Relaxed surfaces of MgCO3 (Pnma)

Miller indices refer to the conventional cell with roughly a = 11.7 Å, b = 7.4 Å, c = 4.4 Å. A slab's termination, or an adsorbate's site, needn't be the most stable one. Unless it was free, the lattice is the bulk crystal's, which may come from another functional.

A (100) slab (8 C, 8 Mg and 24 O atoms), relaxed in r2SCAN+rVV10:
40
Lattice="4.3529 0 0 0 7.4419 0 0 0 25.2164" pbc="T T F"
O 2.164 4.456 7.204
O 2.164 6.707 7.204
C 2.737 5.581 7.372
O 3.99 5.581 7.754
Mg 0.607 3.832 8.237
Mg 0.607 7.331 8.237
O 1.546 1.86 8.443
C 2.723 1.86 8.956
O 3.321 0.749 9.23
O 3.321 2.972 9.23
O 1.024 4.469 10.125
O 1.024 6.694 10.125
C 1.621 5.581 10.371
O 2.811 5.581 10.831
Mg 3.772 0.03 11.149
Mg 3.772 3.691 11.149
O 0.399 1.86 11.466
C 1.577 1.86 11.95
O 2.175 0.752 12.215
O 2.175 2.969 12.215
O 4.351 4.473 13.001
O 4.351 6.69 13.001
C 3.753 5.581 13.266
O 2.575 5.581 13.75
Mg 1.595 3.751 14.067
Mg 1.595 7.412 14.067
O 0.634 1.86 14.385
C 3.798 1.86 14.846
O 3.2 0.748 15.091
O 3.2 2.973 15.091
O 1.145 4.47 15.986
O 1.145 6.693 15.986
C 0.546 5.581 16.261
O 3.722 5.581 16.774
Mg 2.784 0.111 16.979
Mg 2.784 3.61 16.979
O 1.813 1.86 17.462
C 0.561 1.86 17.844
O 4.34 0.735 18.013
O 4.34 2.986 18.013

A (100) slab (8 C, 8 Mg and 24 O atoms), relaxed in r2SCAN+rVV10:
40
Lattice="4.3529 0 0 0 7.4419 0 0 0 25.1986" pbc="T T F"
O 1.124 4.457 7.214
O 1.124 6.705 7.214
C 0.56 5.581 7.41
O 3.666 5.581 7.837
Mg 2.679 3.807 8.253
Mg 2.679 7.356 8.253
O 1.772 1.86 8.408
C 0.596 1.86 8.93
O 0.004 0.754 9.224
O 0.004 2.967 9.224
O 2.176 4.471 10.122
O 2.176 6.692 10.122
C 2.778 5.581 10.37
O 3.967 5.581 10.815
Mg 0.553 3.728 11.114
Mg 0.553 7.435 11.114
O 1.553 1.86 11.433
C 2.731 1.86 11.935
O 3.322 0.748 12.197
O 3.322 2.973 12.197
O 1.031 4.469 13.002
O 1.031 6.694 13.002
C 1.622 5.581 13.264
O 2.8 5.581 13.766
Mg 3.8 0.007 14.085
Mg 3.8 3.714 14.085
O 0.386 1.86 14.384
C 1.575 1.86 14.828
O 2.176 0.75 15.076
O 2.176 2.971 15.076
O 4.349 4.475 15.975
O 4.349 6.688 15.975
C 3.757 5.581 16.269
O 2.581 5.581 16.791
Mg 1.674 0.086 16.945
Mg 1.674 3.635 16.945
O 0.687 1.86 17.361
C 3.793 1.86 17.788
O 3.229 0.736 17.985
O 3.229 2.984 17.985

A (210) slab (24 C, 24 Mg and 72 O atoms), relaxed in r2SCAN+rVV10:
120
Lattice="4.3529 0 0 0 18.9153 0 0 0 27.8015" pbc="T T F"
O 0.594 0.039 7.206
O 1.583 9.497 7.206
O 2.997 7.8 7.352
O 3.532 17.257 7.352
O 0.019 2.711 7.734
C 2.642 8.992 7.655
O 2.157 12.168 7.734
C 3.888 18.45 7.655
Mg 1.571 1.492 8.151
Mg 0.606 10.95 8.151
Mg 3.828 6.461 8.436
Mg 2.701 15.919 8.436
O 3.132 0.23 8.5
C 3.76 3.505 8.479
O 3.398 9.687 8.5
C 2.77 12.962 8.479
O 2.548 3.276 8.859
O 4.344 4.611 8.903
O 3.981 12.734 8.859
O 2.185 14.069 8.903
O 2.137 6.215 9.476
O 0.039 15.673 9.476
O 0.466 7.64 9.668
O 1.71 17.098 9.668
C 1.631 7.278 10.007
C 0.545 16.736 10.007
O 1.084 0.992 10.097
O 1.092 10.45 10.097
Mg 1.581 4.442 10.312
Mg 0.596 13.899 10.312
Mg 3.794 9.268 10.44
Mg 2.735 18.726 10.44
O 2.296 7.926 10.882
O 4.234 17.384 10.882
C 0.503 1.743 10.959
C 1.674 11.201 10.959
O 3.674 1.463 11.358
O 1.107 2.788 11.408
O 2.856 10.921 11.358
O 1.07 12.245 11.408
O 3.174 4.439 11.682
O 3.356 13.897 11.682
O 0.608 5.755 11.803
O 1.568 15.213 11.803
C 3.783 5.454 12.191
C 2.746 14.911 12.191
O 0.061 8.699 12.373
O 2.116 18.157 12.373
Mg 2.679 2.73 12.767
Mg 1.624 7.443 12.775
Mg 3.85 12.188 12.767
Mg 0.552 16.9 12.775
O 3.208 6.153 13.112
O 3.322 15.611 13.112
C 3.812 9.393 13.273
C 2.717 18.85 13.273
O 2.637 9.084 13.654
O 3.893 18.541 13.654
O 2.126 0.972 13.76
O 0.051 10.429 13.76
O 4.302 2.63 14.041
O 2.227 12.088 14.041
O 1.716 3.976 14.148
O 0.46 13.434 14.148
C 0.541 3.667 14.528
C 1.636 13.125 14.528
O 1.145 6.907 14.689
O 1.031 16.364 14.689
Mg 0.503 0.872 15.035
Mg 2.729 5.617 15.026
Mg 1.674 10.329 15.035
Mg 3.801 15.075 15.026
O 4.292 4.361 15.429
O 2.237 13.818 15.429
C 0.569 7.606 15.611
C 1.607 17.064 15.611
O 3.745 7.304 15.998
O 2.785 16.762 15.998
O 1.179 8.621 16.119
O 0.997 18.078 16.119
O 3.283 0.814 16.393
O 1.497 2.139 16.444
O 3.246 10.272 16.393
O 0.679 11.596 16.444
C 2.679 1.859 16.842
C 3.85 11.317 16.842
O 2.057 5.133 16.919
O 0.119 14.591 16.919
Mg 0.558 3.792 17.362
Mg 1.618 13.249 17.362
Mg 2.772 8.618 17.49
Mg 3.757 18.076 17.49
O 3.261 2.61 17.705
O 3.269 12.067 17.705
C 2.722 5.781 17.794
C 3.808 15.239 17.794
O 3.887 5.42 18.133
O 2.642 14.877 18.133
O 2.216 6.844 18.326
O 4.314 16.302 18.326
O 0.372 0.326 18.942
O 0.009 8.448 18.899
O 1.805 9.783 18.942
O 2.168 17.906 18.899
C 1.583 0.097 19.323
O 0.955 3.372 19.302
C 0.593 9.555 19.323
O 1.221 12.83 19.302
Mg 0.525 6.598 19.365
Mg 1.652 16.056 19.365
Mg 3.747 2.11 19.651
Mg 2.782 11.568 19.651
O 2.196 0.891 20.068
C 1.711 4.067 20.147
O 4.333 10.349 20.068
C 0.465 13.525 20.147
O 1.356 5.26 20.45
O 0.821 14.718 20.45
O 2.77 3.563 20.595
O 3.759 13.021 20.595

A (310) slab (24 C, 24 Mg and 72 O atoms), relaxed in r2SCAN+rVV10:
120
Lattice="4.3529 0 0 0 25.1932 0 0 0 26.7282" pbc="T T F"
O 1.581 20.995 7.116
O 2.16 23.751 7.22
O 2.919 19.301 7.616
C 2.62 20.554 7.662
Mg 0.6 22.628 7.752
C 2.764 24.645 7.874
O 4.016 24.436 8.204
O 2.231 0.556 8.256
O 3.414 21.363 8.347
O 0.574 11.612 8.84
O 0.001 14.347 8.855
Mg 3.807 18.169 8.872
O 3.529 9.963 9.323
Mg 0.631 0.542 9.397
C 3.872 11.197 9.377
Mg 1.548 13.228 9.484
C 3.749 15.257 9.462
O 4.333 16.418 9.688
O 1.097 22.373 9.8
O 2.541 15.09 9.89
O 0.472 19.518 9.878
O 2.143 18.078 9.98
O 3.106 12.039 10.064
C 1.636 19.229 10.283
Mg 3.804 21.283 10.309
O 1.564 2.192 10.538
O 2.146 5.022 10.528
C 1.675 23.252 10.525
Mg 2.665 8.84 10.613
O 3.362 0.874 10.73
O 1.074 24.354 10.816
C 2.745 1.964 10.988
O 2.301 20.034 11.014
O 2.865 23.049 10.954
Mg 1.588 16.495 11.107
C 2.748 5.933 11.151
Mg 0.643 3.943 11.258
O 2.151 7.081 11.39
O 1.073 13.112 11.497
O 3.956 5.774 11.574
O 1.651 10.224 11.58
O 3.326 2.851 11.743
O 0.001 8.76 11.686
C 0.492 9.918 11.993
Mg 2.703 11.979 12.027
Mg 3.833 24.541 12.089
C 0.508 13.985 12.249
O 0.629 18.042 12.339
O 0.057 21.025 12.35
O 1.121 15.082 12.54
O 3.193 16.728 12.48
O 4.172 10.714 12.727
O 3.682 13.775 12.698
Mg 0.544 7.172 12.844
C 3.803 17.827 12.767
Mg 1.632 19.906 12.962
C 3.81 21.884 13.095
O 0.458 0.837 13.197
O 1.038 3.793 13.21
O 0.049 22.993 13.367
O 2.225 24.689 13.361
O 3.215 18.695 13.519
O 2.634 21.652 13.531
C 1.634 0.605 13.633
Mg 3.809 2.583 13.766
Mg 2.721 15.317 13.884
C 1.627 4.662 13.961
O 1.506 8.713 14.03
O 1.995 11.775 14.002
O 1.016 5.761 14.248
O 3.297 7.407 14.189
O 2.233 1.464 14.379
O 2.805 4.447 14.389
C 2.685 8.503 14.479
Mg 1.657 23.141 14.639
Mg 0.526 10.509 14.702
C 2.669 12.571 14.735
O 2.177 13.728 15.042
O 1.149 19.638 14.986
O 3.827 12.264 15.148
O 3.25 9.377 15.231
O 1.779 16.714 15.155
O 4.327 15.408 15.338
Mg 2.82 18.546 15.47
Mg 3.765 5.994 15.622
C 0.571 16.556 15.577
O 0.125 2.455 15.714
C 0.569 20.524 15.74
O 0.688 24.632 15.774
O 3.25 23.328 15.912
O 1.186 21.614 15.998
Mg 0.489 13.649 16.115
O 4.322 17.466 16.2
O 3.74 20.297 16.19
C 3.851 24.43 16.203
Mg 1.628 1.206 16.419
C 3.812 3.26 16.445
O 4.32 4.411 16.748
O 0.929 10.45 16.664
O 0.364 7.398 16.839
O 3.273 0.116 16.928
O 2.649 2.971 16.85
O 2.157 6.071 17.04
Mg 3.725 9.261 17.244
C 1.573 7.232 17.266
Mg 2.807 21.947 17.331
C 1.696 11.292 17.351
O 1.352 12.526 17.405
Mg 1.631 4.319 17.856
O 2.178 8.142 17.873
O 2.751 10.877 17.889
O 1.237 1.126 18.381
O 0.054 21.933 18.473
O 1.84 23.246 18.525
C 0.587 23.036 18.854
Mg 2.776 25.054 18.976
C 0.443 1.935 19.066
O 0.743 3.188 19.112
O 4.337 23.931 19.508
O 3.758 1.494 19.612

A (211) slab (32 C, 32 Mg and 96 O atoms), relaxed in r2SCAN+rVV10:
160
Lattice="8.6214 0 0 -4.2259 13.883 0 0 0 27.5361" pbc="T T F"
O 5.036 1.676 7.011
O -1.354 13.386 7.366
Mg 6.732 2.334 7.868
O 5.763 4.143 7.89
C -0.897 12.423 8.019
O 7.626 0.61 8.115
C 4.475 1.763 8.109
O 3.237 2.063 8.287
O 5.399 8.975 8.348
O 3.16 10.67 8.314
O -1.608 11.345 8.26
Mg 5.092 10.992 8.579
O 0.262 12.427 8.586
Mg 1.903 0.567 8.726
O 1.203 9.736 8.788
O -3.754 13.012 8.788
O -0.517 3.207 8.93
C 2.499 9.804 8.904
C 3.706 13.581 8.926
C 5.256 4.517 8.96
O 4.027 4.983 9.003
O 1.824 6.509 8.98
C -2.408 8.324 9.051
O 5.23 1.62 9.225
O -1.221 8.773 9.296
Mg 3.801 6.976 9.409
Mg 0.549 8.024 9.421
Mg 2.712 3.465 9.591
O 5.84 7.185 9.564
O 3.039 8.878 9.672
Mg -0.363 10.7 9.7
O 1.183 2.11 9.79
C 1.085 5.788 9.758
C -0.042 2.528 9.877
O -0.131 6.159 9.868
O 2.969 13.214 9.92
O 5.858 4.41 10.118
Mg 0.947 13.544 10.105
O -1.198 13.794 10.363
O 1.557 4.832 10.455
O 4.997 10.934 10.611
O 7.886 2.223 10.926
Mg 5.753 2.577 11.032
Mg -1.798 5.957 10.989
O 0.75 11.713 11.089
O 3.692 2.838 11.216
O 3.443 6.906 11.42
O 0.982 8.488 11.384
C -2.891 10.183 11.359
O -1.647 10.481 11.485
C -1.804 13.626 11.474
O -3.076 13.814 11.548
Mg 4.027 12.434 11.637
Mg 3.077 8.951 11.739
O 5.547 0.714 11.876
O -0.948 7.598 12.029
O 5.192 9.195 11.965
O 2.636 10.952 11.969
C 0.321 7.682 12.141
C 1.378 11.226 12.093
C 4.103 6.125 12.213
C 3.056 2.663 12.309
O -0.682 4.72 12.325
O 1.795 2.901 12.378
O 5.356 6.338 12.4
O -1.15 13.284 12.524
Mg 0.31 1.471 12.648
Mg 1.385 4.923 12.563
O 7.453 0.047 12.81
O 6.082 3.601 12.792
O 3.505 5.173 12.811
C 6.192 0.313 12.923
O 0.962 6.915 12.942
C 7.345 3.792 12.96
O 0.785 11.006 13.197
Mg 6.181 7.956 13.335
Mg -1.288 11.387 13.309
O 3.686 2.295 13.36
O -3.41 11.683 13.491
O -0.63 3 13.744
O 2.828 8.849 13.792
O 5.608 0.166 14.045
Mg 3.485 0.462 14.227
Mg 4.638 3.894 14.201
O -1.489 9.555 14.176
O 1.413 0.843 14.339
O 1.235 4.934 14.594
C 3.475 8.057 14.576
C 4.627 11.536 14.613
O -1.308 6.676 14.725
O 4.737 8.248 14.744
O 3.367 11.803 14.726
Mg 1.888 10.378 14.888
Mg 0.812 6.926 14.973
O -0.878 12.448 15.012
O 5.463 5.511 15.136
O 2.879 7.13 15.211
O 0.403 8.948 15.158
C -0.859 9.186 15.227
C 6.716 5.724 15.324
C 0.82 0.623 15.443
C 1.877 4.167 15.395
O 3.145 4.251 15.507
O 8.184 0.897 15.567
O 5.628 2.654 15.571
O -3.349 11.135 15.66
Mg -0.88 2.898 15.797
Mg 2.566 13.298 15.899
O 1.048 11.918 15.988
O 3.845 1.368 16.051
O -1.245 4.943 16.116
C -0.224 12.106 16.062
C 5.089 1.666 16.178
O 1.216 3.361 16.152
O -1.494 9.011 16.32
O 1.448 0.137 16.447
Mg 3.996 5.893 16.547
Mg 5.066 9.273 16.504
O 2.933 9.626 16.61
O 5.822 0.915 16.925
O 0.641 7.018 17.081
O -0.83 11.938 17.173
O 4.961 7.439 17.418
Mg -2.975 12.188 17.431
O 3.625 12.519 17.616
O 2.328 5.69 17.669
C 2.24 9.321 17.659
O 1.015 9.739 17.746
Mg 2.56 1.149 17.836
C 1.113 6.062 17.778
O -0.842 2.972 17.865
Mg -0.515 8.384 17.945
O 4.979 4.664 17.972
Mg 1.649 3.825 18.115
Mg 7.018 4.873 18.127
O 3.419 3.077 18.24
O -3.032 10.229 18.311
C 4.605 3.525 18.485
O -1.829 6.866 18.533
C -0.301 2.045 18.632
O 0.373 5.34 18.556
C 5.563 7.332 18.576
O 2.715 8.642 18.606
C 2.888 12.151 18.61
O 0.995 2.113 18.748
O 1.725 12.72 18.748
Mg 0.295 11.282 18.81
Mg 5.727 0.857 18.957
O -2.29 13.305 18.95
O 7.659 1.179 19.222
O 5.42 2.874 19.188
O -1.04 9.786 19.249
O 3.806 0.504 19.276
C -2.277 10.086 19.427
O 3.194 11.239 19.422
C -1.131 13.309 19.517
O 5.056 7.706 19.646
Mg 4.088 9.515 19.669
O -0.674 12.346 20.17
O -2.838 10.173 20.525

A (100) slab (16 C, 16 Mg and 48 O atoms), relaxed in r2SCAN+rVV10 with the first 46 atoms held:
80
Lattice="4.3529 0 0 0 7.4419 0 0 0 36.8897" pbc="T T F"
C 1.599 1.86 11.956
O 2.198 0.751 12.22
O 2.198 2.97 12.22
O 0.022 4.472 12.997
O 0.022 6.691 12.997
C 3.775 5.581 13.26
O 2.596 5.581 13.738
Mg 1.624 3.743 14.055
Mg 1.624 7.42 14.055
O 0.636 1.86 14.385
C 3.807 1.86 14.871
O 3.212 0.747 15.129
O 3.212 2.974 15.129
O 1.141 4.468 15.924
O 1.141 6.695 15.924
C 0.546 5.581 16.182
O 3.717 5.581 16.668
Mg 2.729 0.022 16.998
Mg 2.729 3.699 16.998
O 1.757 1.86 17.315
C 0.578 1.86 17.793
O 4.331 0.751 18.056
O 4.331 2.97 18.056
O 2.155 4.472 18.833
O 2.155 6.691 18.833
C 2.754 5.581 19.097
O 3.933 5.581 19.575
Mg 0.553 3.743 19.891
Mg 0.553 7.42 19.891
O 1.541 1.86 20.222
C 2.723 1.86 20.708
O 3.317 0.747 20.966
O 3.317 2.974 20.966
O 1.036 4.468 21.76
O 1.036 6.695 21.76
C 1.63 5.581 22.018
O 2.812 5.581 22.504
Mg 3.8 0.022 22.835
Mg 3.8 3.699 22.835
O 0.42 1.86 23.152
C 1.599 1.86 23.63
O 2.198 0.751 23.893
O 2.198 2.97 23.893
O 0.022 4.472 24.67
O 0.022 6.691 24.67
C 3.775 5.581 24.933
O 2.185 4.456 7.21
O 2.185 6.707 7.21
C 2.758 5.581 7.377
O 4.011 5.581 7.756
Mg 0.627 3.831 8.24
Mg 0.627 7.332 8.24
O 1.567 1.86 8.448
C 2.744 1.86 8.961
O 3.343 0.75 9.235
O 3.343 2.971 9.235
O 1.046 4.469 10.126
O 1.046 6.694 10.126
C 1.644 5.581 10.37
O 2.834 5.581 10.828
Mg 3.795 0.028 11.151
Mg 3.795 3.693 11.151
O 0.423 1.86 11.47
O 2.599 5.581 25.42
Mg 1.619 3.749 25.739
Mg 1.619 7.414 25.739
O 0.658 1.86 26.062
C 3.82 1.86 26.52
O 3.223 0.748 26.764
O 3.223 2.973 26.764
O 1.166 4.471 27.655
O 1.166 6.692 27.655
C 0.567 5.581 27.929
O 3.743 5.581 28.442
Mg 2.804 0.11 28.65
Mg 2.804 3.611 28.65
O 1.835 1.86 29.134
C 0.581 1.86 29.512
O 0.008 0.735 29.68
O 0.008 2.986 29.68

A (100) slab (16 C, 16 Mg and 48 O atoms), relaxed in r2SCAN+rVV10 with the first 46 atoms held:
80
Lattice="4.3529 0 0 0 7.4419 0 0 0 36.8719" pbc="T T F"
C 2.723 1.86 11.944
O 3.317 0.747 12.202
O 3.317 2.974 12.202
O 1.036 4.468 12.997
O 1.036 6.695 12.997
C 1.63 5.581 13.254
O 2.812 5.581 13.741
Mg 3.8 0.022 14.071
Mg 3.8 3.699 14.071
O 0.42 1.86 14.388
C 1.599 1.86 14.866
O 2.198 0.751 15.129
O 2.198 2.97 15.129
O 0.022 4.472 15.906
O 0.022 6.691 15.906
C 3.775 5.581 16.17
O 2.596 5.581 16.647
Mg 1.624 3.743 16.964
Mg 1.624 7.42 16.964
O 0.636 1.86 17.295
C 3.807 1.86 17.781
O 3.212 0.747 18.039
O 3.212 2.974 18.039
O 1.141 4.468 18.833
O 1.141 6.695 18.833
C 0.546 5.581 19.091
O 3.717 5.581 19.577
Mg 2.729 0.022 19.908
Mg 2.729 3.699 19.908
O 1.757 1.86 20.224
C 0.578 1.86 20.702
O 4.331 0.751 20.966
O 4.331 2.97 20.966
O 2.155 4.472 21.743
O 2.155 6.691 21.743
C 2.754 5.581 22.006
O 3.933 5.581 22.484
Mg 0.553 3.743 22.801
Mg 0.553 7.42 22.801
O 1.541 1.86 23.131
C 2.723 1.86 23.617
O 3.317 0.747 23.875
O 3.317 2.974 23.875
O 1.036 4.468 24.67
O 1.036 6.695 24.67
C 1.63 5.581 24.928
O 1.121 4.457 7.217
O 1.121 6.705 7.217
C 0.557 5.581 7.414
O 3.663 5.581 7.84
Mg 2.676 3.807 8.257
Mg 2.676 7.356 8.257
O 1.771 1.86 8.412
C 0.594 1.86 8.934
O 0.002 0.754 9.227
O 0.002 2.967 9.227
O 2.175 4.471 10.124
O 2.175 6.692 10.124
C 2.777 5.581 10.371
O 3.967 5.581 10.812
Mg 0.552 3.731 11.116
Mg 0.552 7.432 11.116
O 1.547 1.86 11.44
O 2.806 5.581 25.432
Mg 3.801 0.01 25.756
Mg 3.801 3.711 25.756
O 0.386 1.86 26.06
C 1.576 1.86 26.501
O 2.178 0.75 26.748
O 2.178 2.971 26.748
O 4.351 4.475 27.645
O 4.351 6.688 27.645
C 3.759 5.581 27.938
O 2.582 5.581 28.46
Mg 1.676 0.086 28.615
Mg 1.676 3.635 28.615
O 0.69 1.86 29.032
C 3.796 1.86 29.458
O 3.232 0.736 29.655
O 3.232 2.984 29.655
